Relaxed structures: Fm-3m MgO(100) on P21/c Pb2O3(10-1)

6 cells of MgO(100) on 1 of Pb2O3(10-1), with [011] along [010]; the film is strained by −4.4% and −4.4% in the plane and +2.8% along its normal. The learned potential PET-MAD placed the film on the substrate, for up to three pairs of terminations. DFT then relaxed up to 6 Å on each side of the interface, with the rest of the substrate held and the rest of the film rigid, and the same atoms of each slab alone.

The strained slab of Fm-3m MgO(100) alone (54 Mg and 54 O atoms), relaxed in r2SCAN+rVV10:
108
Lattice="5.6587 0 0 0 8.4903 0 0 0 30.24" pbc="T T F"
O 1.927 1.334 6.464
O 4.756 1.334 6.464
Mg 0.512 2.749 6.499
Mg 3.341 2.749 6.499
O 1.927 4.164 6.464
O 4.756 4.164 6.464
Mg 0.512 5.579 6.499
Mg 3.341 5.579 6.499
O 1.927 6.994 6.464
O 4.756 6.994 6.464
Mg 0.512 8.409 6.499
Mg 3.341 8.409 6.5
Mg 1.927 1.334 8.644
Mg 4.756 1.334 8.644
O 0.512 2.749 8.65
O 3.341 2.749 8.65
Mg 1.927 4.164 8.644
Mg 4.756 4.164 8.644
O 0.512 5.579 8.65
O 3.341 5.579 8.65
Mg 1.927 6.994 8.644
Mg 4.756 6.994 8.644
O 0.512 8.409 8.65
O 3.341 8.409 8.65
O 1.927 1.334 10.809
O 4.756 1.334 10.809
Mg 0.512 2.749 10.809
Mg 3.342 2.749 10.809
O 1.927 4.164 10.809
O 4.756 4.164 10.809
Mg 0.512 5.579 10.809
Mg 3.342 5.579 10.809
O 1.927 6.994 10.809
O 4.756 6.994 10.809
Mg 0.512 8.409 10.808
Mg 3.342 8.409 10.809
Mg 1.927 1.334 12.969
Mg 4.757 1.334 12.969
O 0.513 2.749 12.969
O 3.342 2.749 12.969
Mg 1.927 4.164 12.969
Mg 4.757 4.164 12.969
O 0.513 5.579 12.969
O 3.342 5.579 12.969
Mg 1.927 6.994 12.969
Mg 4.757 6.994 12.969
O 0.513 8.409 12.969
O 3.342 8.409 12.969
O 1.927 1.334 15.12
O 4.757 1.334 15.12
Mg 0.513 2.749 15.12
Mg 3.342 2.749 15.12
O 1.927 4.164 15.12
O 4.757 4.164 15.12
Mg 0.513 5.579 15.12
Mg 3.342 5.579 15.12
O 1.927 6.994 15.12
O 4.757 6.994 15.12
Mg 0.513 8.409 15.12
Mg 3.342 8.409 15.12
Mg 1.927 1.334 17.271
Mg 4.757 1.334 17.271
O 0.513 2.749 17.271
O 3.342 2.749 17.271
Mg 1.927 4.164 17.271
Mg 4.757 4.164 17.271
O 0.513 5.579 17.271
O 3.342 5.579 17.271
Mg 1.927 6.994 17.271
Mg 4.757 6.994 17.271
O 0.513 8.409 17.271
O 3.342 8.409 17.271
O 1.926 1.334 19.404
O 4.755 1.334 19.404
Mg 0.511 2.749 19.425
Mg 3.341 2.749 19.425
O 1.926 4.164 19.404
O 4.755 4.164 19.404
Mg 0.511 5.579 19.425
Mg 3.341 5.579 19.425
O 1.926 6.994 19.404
O 4.755 6.994 19.404
Mg 0.511 8.409 19.425
Mg 3.341 8.409 19.425
Mg 1.925 1.333 21.571
Mg 4.754 1.333 21.571
O 0.51 2.748 21.551
O 3.339 2.748 21.551
Mg 1.925 4.164 21.571
Mg 4.754 4.164 21.571
O 0.51 5.579 21.551
O 3.339 5.579 21.551
Mg 1.925 6.994 21.571
Mg 4.754 6.994 21.571
O 0.51 8.409 21.551
O 3.339 8.409 21.551
O 1.925 1.334 23.723
O 4.754 1.334 23.723
Mg 0.51 2.749 23.717
Mg 3.339 2.749 23.717
O 1.925 4.164 23.723
O 4.754 4.164 23.723
Mg 0.51 5.579 23.717
Mg 3.339 5.579 23.717
O 1.925 6.994 23.723
O 4.754 6.994 23.723
Mg 0.51 8.409 23.717
Mg 3.339 8.409 23.717
